Relaxed structures from a DFT study of these cases:
- a Se vacancy with added N near the interface of amorphous HfO2 on monolayer WSe2
- a Se vacancy near the interface of amorphous HfO2 on monolayer WSe2

They can include metastable forms and reference structures, such as a clean host or a free molecule. Learned potentials proposed many of the starting structures, and made any amorphous part.

A periodic cell (H8Hf50NO104Se31W16, charge -1), relaxed in r2SCAN+rVV10:
210
Lattice="13.1978 0 0 0 11.4296 0 0 0 20.1295" pbc="T T T"
Se 5.267 0.668 1.329
Se 8.612 0.625 1.54
Se 6.922 3.494 1.511
Se 5.239 6.364 1.542
Se 8.598 6.38 1.533
Se 6.971 9.258 1.542
Se 1.96 0.618 1.611
Se 11.901 0.639 1.61
Se 0.335 3.49 1.596
Se 3.608 3.461 1.589
Se 10.279 3.486 1.559
Se 11.911 6.343 1.599
Se 1.973 6.359 1.613
Se 0.332 9.207 1.609
Se 10.273 9.224 1.586
Se 3.585 9.267 1.595
W 6.826 11.213 3.149
W 5.291 2.419 3.163
W 8.591 2.544 3.179
W 3.632 5.387 3.232
W 6.926 5.413 3.169
W 10.234 5.395 3.221
W 5.279 8.3 3.178
W 8.6 8.282 3.215
W 3.755 11.202 3.202
W 1.974 2.524 3.267
W 11.885 2.541 3.271
W 0.333 5.387 3.274
W 11.888 8.246 3.268
W 1.984 8.274 3.273
W 0.332 11.099 3.292
W 10.236 11.117 3.256
N 5.306 0.662 4.155
Se 6.921 3.461 4.808
Se 5.294 6.385 4.819
Se 6.905 9.302 4.84
Se 2.07 0.614 4.923
Se 11.87 0.641 4.949
Se 8.495 0.654 4.865
Se 3.683 3.429 4.881
Se 0.334 3.489 4.943
Se 10.194 3.496 4.892
Se 1.995 6.345 4.915
Se 11.862 6.334 4.93
Se 8.557 6.354 4.855
Se 10.219 9.212 4.921
Se 3.692 9.291 4.89
Se 0.338 9.195 4.952
H 5.859 6.686 7.032
H 2.919 5.815 7.061
O 5.473 3.453 7.289
H 8.504 7.084 7.291
H 0.4 0.375 7.51
O 3.56 6.121 7.721
O 0.153 10.887 7.72
O 0.98 2.103 7.773
O 11.012 2.519 7.837
O 6.163 6.337 7.885
O 8.428 7.745 7.996
Hf 6 1.765 8.134
O 2.848 9.404 8.201
O 4.066 0.982 8.273
O 8.002 1.382 8.485
O 13.132 5.062 8.509
Hf 12.728 3.184 8.619
O 1.067 7.694 8.554
Hf 5.016 4.742 8.724
O 11.965 8.664 8.919
O 10.713 6.409 9.043
O 6.065 11.16 8.953
Hf 2.432 1.907 9.079
O 3.204 3.811 9.149
Hf 3.012 7.543 9.126
Hf 0.683 9.68 9.111
Hf 10.04 8.275 9.308
O 5.037 8.546 9.347
Hf 4.108 10.5 9.283
Hf 9.965 2.033 9.364
Hf 6.86 7.495 9.474
O 8.802 3.759 9.617
Hf 12.766 6.714 9.571
O 5.834 2.922 9.733
O 9.902 11.225 9.724
O 2.128 11.414 9.795
O 8.14 9.209 9.863
Hf 7.841 11.238 9.894
O 0.874 2.935 10.239
O 6.51 5.502 10.177
O 4.092 6.06 10.225
O 11.79 1.345 10.279
O 11.329 3.651 10.336
Hf 9.951 5.198 10.608
O 1.654 6.261 10.617
O 2.274 9.056 10.633
O 8.815 7.035 10.726
O 13.085 10.589 10.931
Hf 7.341 3.328 11.036
Hf 2.385 4.383 11
O 8.408 1.456 11.113
O 3.205 2.107 11.121
O 13.139 8.037 11.21
O 10.513 8.986 11.223
O 11.599 6.076 11.412
O 4.299 10.776 11.355
Hf 11.193 11.113 11.352
O 6.41 7.851 11.584
O 7.078 10.507 11.693
Hf 12.665 2.659 11.813
Hf 1.732 11.008 11.832
Hf 5.254 6.074 11.899
O 8.89 4.348 12.133
Hf 1.737 7.757 12.146
Hf 8.465 8.748 12.073
O 6.305 1.915 12.306
Hf 4.402 1.297 12.436
O 0.9 4.25 12.388
O 3.787 4.679 12.388
O 6.37 4.456 12.512
O 3.839 7.814 12.459
Hf 5.293 9.375 12.605
O 0.781 1.253 12.658
O 11.276 1.251 12.739
Hf 11.712 7.666 12.67
O 9.384 10.669 12.882
Hf 7.654 0.525 13.137
O 1.38 9.513 13.17
O 11.805 3.719 13.348
O 2.969 0.169 13.369
O 9.752 8.048 13.507
O 0.452 7.117 13.623
O 5.618 11.3 13.631
O 7.161 8.938 13.709
O 11.917 9.539 13.679
O 8.571 2.256 13.803
Hf 7.861 4.23 13.944
O 3.698 2.483 13.995
Hf 0.058 5.059 14.14
O 7.992 6.231 14.101
O 5.239 6.307 14.066
O 11.458 6.201 14.163
Hf 10.549 2.41 14.252
Hf 4.274 4.367 14.44
Hf 1.883 1.532 14.473
O 2.67 5.61 14.58
O 4.808 9.003 14.627
O 0.703 3.133 14.838
Hf 10.232 10.04 14.795
O 6.237 3.874 15.066
O 9.62 4.265 15.143
Hf 6.651 7.541 15.1
Hf 0.342 9.396 15.071
O 7.724 11.353 15.118
Hf 9.765 6.494 15.165
O 10.261 0.654 15.28
Hf 3.505 7.297 15.262
O 1.215 11.246 15.445
Hf 5.637 10.733 15.573
O 2.079 8.609 15.781
O 10.169 8.348 15.944
O 11.514 2.603 16.102
O 11.935 10.295 16.052
O 13.165 5.187 16.16
O 7.959 6.829 16.448
O 5.199 7.107 16.413
O 2.291 2.084 16.482
O 4.221 3.992 16.531
O 6.079 1.131 16.646
O 6.699 9.338 16.584
O 12.912 8.005 16.813
O 4.01 11.078 16.797
O 8.134 2.863 16.861
Hf 0.251 3.217 16.903
Hf 8.308 0.778 16.951
Hf 11.409 0.581 17.135
Hf 6.199 3.394 17.067
O 10.222 5.837 17.098
O 2.955 6.578 17.071
O 9.615 10.607 17.138
Hf 10.102 3.728 17.265
Hf 1.957 0.144 17.41
O 0.09 1.189 17.601
Hf 1.694 8.004 17.837
Hf 10.81 8.913 17.801
Hf 12.386 6.123 17.909
O 9.97 1.685 17.988
O 6.455 5.133 18.04
Hf 3.215 3.12 18.098
O 11.908 4.097 18.169
Hf 4.742 6.472 18.236
Hf 8.173 6.426 18.339
O 1.397 9.948 18.309
Hf 5.087 0.502 18.439
O 1.419 3.775 18.375
O 7.316 0.046 18.545
O 5.229 2.588 18.645
O 8.883 8.366 18.589
Hf 7.09 9.422 18.558
O 11.711 10.565 18.718
O 3.118 1.129 18.784
O 9.012 4.566 18.923
O 0.816 6.612 18.88
O 11.299 7.423 18.934
O 6.469 7.487 18.902
O 3.608 8.075 18.921
H 12.638 10.456 18.997
O 3.628 4.973 19.139
H 4.114 8.909 19.14
O 5.25 10.054 19.09
H 2.711 5.292 19.267
H 8.509 3.988 19.515

A periodic cell (H8Hf50NO104Se31W16, charge -1), relaxed in HSE06+D3(BJ):
210
Lattice="13.1978 0 0 0 11.4296 0 0 0 20.1295" pbc="T T T"
Se 5.257 0.701 1.341
Se 8.602 0.658 1.537
Se 6.912 3.524 1.516
Se 5.23 6.393 1.549
Se 8.589 6.409 1.532
Se 6.956 9.291 1.549
Se 1.961 0.651 1.611
Se 11.9 0.671 1.605
Se 0.335 3.521 1.591
Se 3.609 3.495 1.596
Se 10.275 3.517 1.554
Se 1.971 6.39 1.612
Se 11.904 6.377 1.585
Se 0.33 9.239 1.603
Se 3.578 9.299 1.598
Se 10.266 9.255 1.58
W 6.818 11.248 3.138
W 5.286 2.45 3.157
W 8.587 2.578 3.163
W 3.629 5.421 3.223
W 6.919 5.447 3.156
W 10.229 5.427 3.199
W 5.27 8.329 3.168
W 8.595 8.313 3.194
W 11.883 8.278 3.244
W 10.231 11.147 3.233
W 3.752 11.234 3.192
W 1.972 2.558 3.252
W 11.882 2.574 3.25
W 0.328 5.42 3.252
W 1.977 8.305 3.258
W 0.329 11.128 3.273
N 5.302 0.693 4.139
Se 8.497 0.685 4.832
Se 6.919 3.498 4.783
Se 5.292 6.419 4.799
Se 8.556 6.387 4.822
Se 6.903 9.333 4.809
Se 2.061 0.646 4.892
Se 11.865 0.671 4.912
Se 0.33 3.522 4.91
Se 3.679 3.463 4.857
Se 10.193 3.53 4.857
Se 1.987 6.376 4.888
Se 11.856 6.367 4.892
Se 0.328 9.225 4.918
Se 10.216 9.243 4.883
Se 3.682 9.321 4.864
H 2.949 5.819 7.028
H 5.878 6.671 7.028
O 5.482 3.438 7.284
H 8.512 7.087 7.295
H 0.416 0.341 7.505
O 3.572 6.109 7.704
O 0.177 10.853 7.701
O 0.987 2.077 7.763
O 10.993 2.537 7.807
O 6.176 6.331 7.881
O 8.441 7.738 8.002
Hf 5.995 1.757 8.135
O 2.854 9.383 8.202
O 4.07 0.964 8.276
O 7.995 1.371 8.474
O 13.119 5.029 8.506
O 1.074 7.668 8.548
Hf 12.724 3.148 8.595
Hf 5.024 4.735 8.714
O 11.971 8.631 8.917
O 10.716 6.382 9.048
O 6.067 11.154 8.955
Hf 2.434 1.891 9.075
O 3.215 3.793 9.137
Hf 3.02 7.524 9.113
Hf 0.692 9.648 9.095
Hf 9.957 2.038 9.332
Hf 10.048 8.242 9.322
O 5.043 8.532 9.339
Hf 4.111 10.484 9.283
Hf 6.865 7.495 9.477
O 8.797 3.75 9.624
Hf 12.778 6.682 9.565
O 5.847 2.926 9.726
O 9.896 11.245 9.698
O 2.146 11.397 9.807
O 8.159 9.203 9.869
Hf 7.84 11.232 9.89
O 11.83 1.338 10.181
O 0.886 2.926 10.212
O 6.508 5.515 10.175
O 4.096 6.044 10.213
O 11.319 3.626 10.323
Hf 9.958 5.18 10.613
O 1.661 6.228 10.607
O 2.281 9.028 10.624
O 8.842 7.034 10.737
O 13.085 10.566 10.905
Hf 7.342 3.311 11.044
Hf 2.403 4.352 10.991
O 8.391 1.444 11.102
O 3.221 2.118 11.112
O 13.152 8.008 11.202
O 10.529 8.996 11.227
O 4.322 10.758 11.349
Hf 11.204 11.132 11.281
O 11.607 6.058 11.405
O 6.426 7.85 11.582
O 7.095 10.498 11.698
Hf 12.677 2.638 11.769
Hf 1.717 10.958 11.836
Hf 5.262 6.072 11.893
O 8.884 4.336 12.133
Hf 1.753 7.721 12.134
Hf 8.492 8.763 12.081
O 6.306 1.906 12.323
Hf 4.399 1.28 12.428
O 0.915 4.196 12.375
O 3.806 4.674 12.376
O 6.379 4.453 12.514
O 3.858 7.8 12.467
O 0.764 1.21 12.637
O 11.252 1.275 12.621
Hf 5.32 9.37 12.604
Hf 11.739 7.64 12.668
O 9.384 10.646 12.902
Hf 7.657 0.515 13.15
O 1.399 9.457 13.166
O 2.957 0.16 13.343
O 11.792 3.698 13.296
O 9.781 8.06 13.533
O 0.467 7.025 13.564
O 5.611 11.284 13.623
O 7.195 8.937 13.711
O 11.985 9.458 13.745
O 8.6 2.242 13.801
Hf 7.869 4.216 13.947
O 3.686 2.467 13.982
Hf 0.032 5.01 14.102
O 8.008 6.213 14.133
O 5.274 6.3 14.063
Hf 10.574 2.38 14.213
O 11.45 6.181 14.155
Hf 4.29 4.348 14.418
Hf 1.864 1.514 14.453
O 2.724 5.601 14.571
O 4.863 8.993 14.621
O 0.649 3.075 14.814
Hf 10.299 9.96 14.784
O 7.667 0.023 15.143
O 10.512 0.562 15.111
O 6.243 3.848 15.067
Hf 6.661 7.546 15.094
Hf 0.388 9.334 15.13
O 9.617 4.247 15.152
Hf 9.771 6.475 15.186
Hf 3.55 7.294 15.236
O 1.199 11.242 15.437
Hf 5.617 10.754 15.58
O 2.211 8.666 15.761
O 10.198 8.301 16
O 11.471 2.594 16.097
O 13.153 5.127 16.11
O 11.957 10.162 16.176
O 5.219 7.115 16.415
O 2.263 2.078 16.463
O 4.216 3.977 16.519
O 7.959 6.879 16.466
O 13.15 7.844 16.633
O 6.659 9.39 16.627
O 6.046 1.14 16.705
O 3.997 11.102 16.801
O 8.099 2.861 16.896
Hf 0.215 3.196 16.889
Hf 8.226 0.78 17.025
O 2.98 6.562 17.042
O 9.559 10.646 16.978
Hf 11.394 0.561 17.051
Hf 6.166 3.38 17.068
O 10.177 5.819 17.118
Hf 10.084 3.717 17.268
Hf 1.92 0.135 17.394
O 0.055 1.165 17.576
Hf 12.414 6.158 17.81
Hf 1.726 7.978 17.805
O 9.941 1.646 17.929
Hf 10.608 8.986 17.871
O 6.445 5.129 18.026
Hf 3.178 3.116 18.075
O 11.896 4.119 18.127
Hf 4.717 6.441 18.218
O 1.384 9.918 18.248
Hf 8.124 6.407 18.339
O 1.386 3.75 18.358
Hf 5.029 0.514 18.465
O 7.276 0.021 18.609
Hf 6.964 9.404 18.613
O 5.181 2.594 18.652
O 8.801 8.395 18.659
O 3.073 1.133 18.776
O 0.806 6.6 18.843
O 11.371 7.512 18.817
O 11.515 10.646 18.761
O 8.981 4.566 18.936
O 6.426 7.455 18.927
O 3.606 8.025 18.946
O 3.589 4.958 19.13
O 5.161 10.063 19.129
H 12.405 10.532 19.115
H 4.084 8.864 19.172
H 2.679 5.281 19.259
H 8.487 3.996 19.535

A periodic cell (H8Hf50NO104Se31W16, charge +1), relaxed in HSE06+D3(BJ):
210
Lattice="13.1978 0 0 0 11.4296 0 0 0 20.1295" pbc="T T T"
Se 5.297 0.685 1.346
Se 8.634 0.663 1.548
Se 6.957 3.517 1.533
Se 1.986 0.654 1.623
Se 11.918 0.678 1.602
Se 0.35 3.527 1.586
Se 3.63 3.485 1.6
Se 10.308 3.528 1.553
Se 1.995 6.372 1.609
Se 5.269 6.36 1.562
Se 8.63 6.402 1.557
Se 11.931 6.387 1.589
Se 0.366 9.243 1.611
Se 3.624 9.264 1.612
Se 6.983 9.254 1.565
Se 10.285 9.253 1.588
W 6.863 11.221 3.148
W 5.316 2.457 3.17
W 8.632 2.582 3.176
W 3.642 5.394 3.229
W 6.961 5.425 3.173
W 10.272 5.426 3.212
W 5.305 8.29 3.185
W 8.618 8.305 3.214
W 3.781 11.218 3.214
W 10.258 11.159 3.238
W 1.983 2.563 3.256
W 11.907 2.579 3.252
W 0.348 5.423 3.252
W 2.015 8.274 3.257
W 11.914 8.287 3.251
W 0.348 11.147 3.275
N 5.317 0.677 4.056
Se 8.544 0.693 4.835
Se 6.966 3.494 4.792
Se 5.314 6.372 4.811
Se 8.598 6.375 4.837
Se 6.93 9.299 4.823
Se 2.057 0.657 4.887
Se 11.889 0.682 4.915
Se 0.344 3.532 4.914
Se 3.684 3.454 4.862
Se 10.239 3.535 4.878
Se 2.005 6.358 4.893
Se 11.893 6.377 4.904
Se 0.367 9.229 4.917
Se 10.248 9.25 4.893
Se 3.703 9.271 4.86
H 5.765 6.724 7.059
O 5.478 3.437 7.274
H 2.755 5.631 7.319
H 8.505 7.013 7.338
H 0.386 0.358 7.543
O 3.519 6.088 7.683
O 0.16 10.854 7.673
O 0.958 2.1 7.759
O 11.001 2.505 7.823
O 6.109 6.349 7.875
O 8.415 7.716 7.989
Hf 5.971 1.765 8.17
O 2.844 9.389 8.177
O 4.039 0.976 8.261
O 7.975 1.365 8.463
O 13.114 5.059 8.459
O 1.057 7.683 8.546
Hf 12.707 3.188 8.615
Hf 4.997 4.738 8.723
O 11.949 8.637 8.905
O 6.04 11.16 8.948
O 10.694 6.391 9.027
Hf 2.406 1.902 9.078
O 3.177 3.81 9.129
Hf 3.005 7.54 9.118
Hf 0.659 9.657 9.1
Hf 10.021 8.252 9.315
O 5.013 8.537 9.327
Hf 4.085 10.491 9.275
Hf 9.945 2.025 9.353
Hf 6.838 7.494 9.478
O 8.786 3.743 9.613
Hf 12.753 6.697 9.557
O 5.809 2.94 9.737
O 9.881 11.224 9.716
O 8.127 9.197 9.842
O 2.114 11.404 9.792
Hf 7.826 11.225 9.88
O 0.849 2.926 10.225
O 6.492 5.507 10.163
O 4.082 6.05 10.21
O 11.749 1.343 10.292
O 11.32 3.649 10.312
Hf 9.938 5.187 10.593
O 1.643 6.238 10.606
O 2.263 9.038 10.609
O 8.811 7.034 10.72
O 13.062 10.583 10.909
Hf 7.33 3.319 11.041
Hf 2.37 4.356 11.008
O 8.387 1.446 11.091
O 3.192 2.123 11.106
O 13.131 8.024 11.192
O 10.499 8.983 11.218
O 4.296 10.767 11.34
Hf 11.169 11.107 11.347
O 11.581 6.077 11.387
O 6.396 7.849 11.566
O 7.087 10.495 11.685
Hf 12.645 2.635 11.811
Hf 1.699 10.991 11.825
Hf 5.237 6.071 11.891
O 8.865 4.348 12.113
Hf 1.725 7.734 12.125
Hf 8.462 8.747 12.071
O 6.293 1.902 12.293
Hf 4.388 1.287 12.416
O 0.884 4.216 12.388
O 3.774 4.687 12.385
O 3.829 7.806 12.448
O 6.353 4.45 12.514
Hf 5.284 9.367 12.592
O 0.764 1.236 12.652
Hf 11.71 7.649 12.659
O 11.273 1.224 12.755
O 9.381 10.66 12.885
Hf 7.644 0.52 13.123
O 1.371 9.489 13.163
O 2.947 0.173 13.338
O 11.778 3.694 13.336
O 9.752 8.059 13.515
O 0.451 7.053 13.575
O 5.603 11.291 13.605
O 7.148 8.928 13.69
O 11.931 9.507 13.683
O 8.569 2.253 13.78
Hf 7.864 4.23 13.932
O 3.691 2.476 13.977
Hf 0.019 5.028 14.128
O 7.999 6.225 14.103
O 11.441 6.191 14.147
O 5.245 6.308 14.055
Hf 10.536 2.386 14.258
Hf 4.297 4.356 14.423
Hf 1.878 1.537 14.455
O 2.718 5.593 14.613
O 4.808 8.997 14.617
O 0.678 3.115 14.846
Hf 10.258 10.017 14.779
O 6.254 3.871 15.071
O 9.612 4.251 15.147
Hf 6.643 7.537 15.075
Hf 0.357 9.412 15.066
O 7.69 11.359 15.106
Hf 9.761 6.491 15.165
O 10.219 0.639 15.307
Hf 3.511 7.291 15.263
O 1.236 11.243 15.44
Hf 5.632 10.737 15.544
O 2.063 8.585 15.786
O 10.191 8.341 15.948
O 11.942 10.309 16.032
O 11.499 2.585 16.113
O 13.142 5.176 16.153
O 7.959 6.866 16.433
O 5.204 7.101 16.407
O 2.291 2.074 16.473
O 4.241 3.97 16.525
O 6.082 1.131 16.641
O 6.678 9.345 16.57
O 12.911 8.007 16.843
O 4.023 11.076 16.8
Hf 8.314 0.765 16.931
O 8.139 2.847 16.883
Hf 0.238 3.215 16.906
Hf 11.402 0.567 17.144
Hf 6.204 3.382 17.061
O 10.184 5.826 17.108
O 2.969 6.601 17.093
O 9.619 10.593 17.173
Hf 10.098 3.711 17.274
Hf 1.953 0.15 17.404
O 0.089 1.183 17.597
Hf 1.69 8.007 17.844
Hf 10.798 8.904 17.808
Hf 12.385 6.131 17.903
O 9.97 1.673 18.001
O 6.464 5.13 18.033
Hf 3.221 3.107 18.071
O 11.904 4.103 18.171
Hf 4.749 6.469 18.225
Hf 8.178 6.419 18.301
O 1.4 9.953 18.317
Hf 5.094 0.489 18.406
O 1.43 3.758 18.37
O 7.316 0.028 18.53
Hf 7.082 9.41 18.515
O 5.231 2.569 18.645
O 8.87 8.359 18.618
O 11.758 10.534 18.714
O 3.125 1.124 18.782
O 9 4.564 18.947
O 0.806 6.617 18.894
O 11.28 7.405 18.942
O 6.472 7.477 18.916
H 12.708 10.4 18.875
O 3.614 8.059 18.976
O 3.634 4.961 19.146
O 5.269 10.063 19.136
H 2.712 5.273 19.204
H 4.128 8.89 19.152
H 8.439 3.975 19.458

A periodic cell (H8Hf50NO104Se31W16, net moment 1 μB), relaxed in HSE06+D3(BJ):
210
Lattice="13.1978 0 0 0 11.4296 0 0 0 20.1295" pbc="T T T"
Se 5.262 0.694 1.352
Se 8.605 0.662 1.543
Se 6.921 3.521 1.525
Se 8.594 6.406 1.548
Se 1.957 0.655 1.619
Se 11.894 0.675 1.608
Se 0.327 3.524 1.591
Se 3.601 3.491 1.6
Se 10.279 3.523 1.556
Se 1.968 6.382 1.613
Se 5.233 6.374 1.558
Se 11.902 6.385 1.588
Se 0.333 9.243 1.61
Se 3.585 9.279 1.606
Se 6.952 9.27 1.559
Se 10.259 9.256 1.589
W 6.83 11.232 3.143
W 5.286 2.459 3.164
W 8.595 2.58 3.17
W 3.619 5.406 3.229
W 6.925 5.435 3.167
W 10.236 5.428 3.208
W 5.271 8.308 3.179
W 8.589 8.31 3.207
W 3.746 11.223 3.204
W 10.227 11.155 3.239
W 1.962 2.561 3.257
W 11.88 2.577 3.255
W 0.322 5.423 3.254
W 1.981 8.29 3.261
W 11.883 8.284 3.251
W 0.325 11.139 3.277
N 5.293 0.685 4.097
Se 8.504 0.692 4.837
Se 6.93 3.497 4.789
Se 5.287 6.394 4.808
Se 8.561 6.381 4.832
Se 6.899 9.315 4.819
Se 2.044 0.653 4.894
Se 11.862 0.677 4.917
Se 0.322 3.528 4.915
Se 3.665 3.458 4.864
Se 10.2 3.534 4.87
Se 1.98 6.367 4.894
Se 11.859 6.373 4.9
Se 0.332 9.228 4.921
Se 10.215 9.248 4.891
Se 3.678 9.295 4.865
H 5.829 6.703 7.044
H 2.846 5.709 7.181
O 5.491 3.437 7.282
H 8.52 7.05 7.323
H 0.413 0.348 7.528
O 3.561 6.101 7.693
O 0.182 10.85 7.687
O 0.983 2.081 7.76
O 10.999 2.531 7.808
O 6.153 6.346 7.879
O 8.442 7.727 8.002
Hf 5.992 1.763 8.162
O 2.861 9.382 8.193
O 4.066 0.967 8.27
O 7.993 1.372 8.473
O 13.126 5.036 8.488
O 1.078 7.672 8.545
Hf 12.724 3.158 8.603
Hf 5.023 4.739 8.719
O 11.973 8.631 8.914
O 10.719 6.383 9.045
O 6.065 11.157 8.958
Hf 2.431 1.894 9.077
O 3.211 3.798 9.127
Hf 3.022 7.529 9.121
Hf 0.689 9.65 9.097
Hf 9.961 2.037 9.338
Hf 10.05 8.243 9.326
O 5.039 8.531 9.342
Hf 4.107 10.486 9.283
Hf 6.865 7.498 9.482
O 8.801 3.751 9.624
Hf 12.78 6.684 9.564
O 5.84 2.939 9.738
O 9.9 11.244 9.702
O 2.143 11.398 9.801
O 8.16 9.203 9.862
Hf 7.844 11.231 9.89
O 11.823 1.342 10.201
O 0.885 2.93 10.214
O 6.51 5.522 10.169
O 4.093 6.036 10.218
O 11.326 3.633 10.32
Hf 9.961 5.183 10.614
O 1.661 6.231 10.604
O 2.285 9.027 10.618
O 8.845 7.036 10.739
O 13.087 10.57 10.905
Hf 7.35 3.313 11.049
Hf 2.405 4.355 10.994
O 8.398 1.446 11.1
O 3.221 2.121 11.108
O 13.154 8.012 11.2
O 10.531 8.995 11.228
O 4.315 10.762 11.349
Hf 11.204 11.13 11.294
O 11.61 6.063 11.403
O 6.426 7.851 11.581
O 7.098 10.499 11.694
Hf 12.679 2.64 11.78
Hf 1.722 10.965 11.836
Hf 5.262 6.072 11.895
O 8.889 4.336 12.134
Hf 1.752 7.724 12.134
Hf 8.493 8.763 12.082
O 6.31 1.907 12.318
Hf 4.402 1.287 12.428
O 0.917 4.204 12.378
O 3.807 4.674 12.381
O 6.385 4.457 12.512
O 3.858 7.8 12.46
O 0.771 1.216 12.64
O 11.263 1.268 12.647
Hf 5.316 9.372 12.596
Hf 11.739 7.644 12.667
O 9.389 10.649 12.898
Hf 7.661 0.517 13.146
O 1.403 9.464 13.166
O 2.961 0.165 13.345
O 11.798 3.698 13.307
O 9.781 8.064 13.536
O 0.467 7.04 13.573
O 5.614 11.288 13.615
O 7.192 8.941 13.708
O 11.982 9.472 13.733
O 8.598 2.246 13.8
Hf 7.87 4.218 13.947
O 3.689 2.47 13.985
Hf 0.037 5.016 14.107
O 8.011 6.215 14.128
O 5.27 6.301 14.062
Hf 10.571 2.382 14.222
O 11.452 6.185 14.155
Hf 4.287 4.353 14.422
Hf 1.869 1.518 14.455
O 2.72 5.607 14.578
O 4.856 8.996 14.615
O 0.661 3.085 14.824
Hf 10.301 9.967 14.781
O 7.671 0.009 15.139
O 10.453 0.574 15.149
O 6.244 3.852 15.067
Hf 6.658 7.546 15.081
Hf 0.387 9.342 15.12
O 9.621 4.25 15.155
Hf 9.773 6.478 15.182
Hf 3.545 7.3 15.24
O 1.206 11.242 15.441
Hf 5.619 10.755 15.565
O 2.2 8.667 15.773
O 10.209 8.306 15.997
O 11.479 2.593 16.104
O 13.153 5.137 16.119
O 11.957 10.184 16.154
O 5.219 7.119 16.412
O 2.271 2.077 16.47
O 4.22 3.984 16.526
O 7.959 6.893 16.457
O 6.658 9.387 16.613
O 6.051 1.143 16.691
O 13.131 7.868 16.663
O 4.004 11.097 16.802
O 8.107 2.863 16.899
Hf 0.22 3.203 16.894
Hf 8.24 0.78 17.01
O 9.562 10.636 17.027
Hf 11.396 0.563 17.067
Hf 6.171 3.378 17.063
O 10.164 5.824 17.125
O 2.98 6.571 17.051
Hf 10.089 3.718 17.271
Hf 1.921 0.138 17.398
O 0.061 1.169 17.583
Hf 12.416 6.162 17.824
Hf 1.725 7.988 17.813
O 9.947 1.651 17.947
Hf 10.629 8.976 17.866
O 6.454 5.129 18.024
Hf 3.185 3.112 18.074
O 11.899 4.126 18.136
Hf 4.725 6.442 18.212
Hf 8.138 6.406 18.32
O 1.385 9.928 18.277
Hf 5.038 0.507 18.445
O 1.394 3.749 18.368
O 7.278 0.023 18.595
Hf 6.981 9.402 18.58
O 5.19 2.586 18.654
O 8.811 8.391 18.664
O 3.082 1.129 18.783
O 11.357 7.496 18.843
O 11.575 10.619 18.756
O 8.984 4.565 18.947
O 0.809 6.608 18.858
O 6.435 7.457 18.927
O 3.614 8.026 18.963
H 12.494 10.483 19.023
O 3.596 4.959 19.139
O 5.184 10.065 19.145
H 2.681 5.28 19.232
H 4.104 8.864 19.168
H 8.455 3.984 19.502
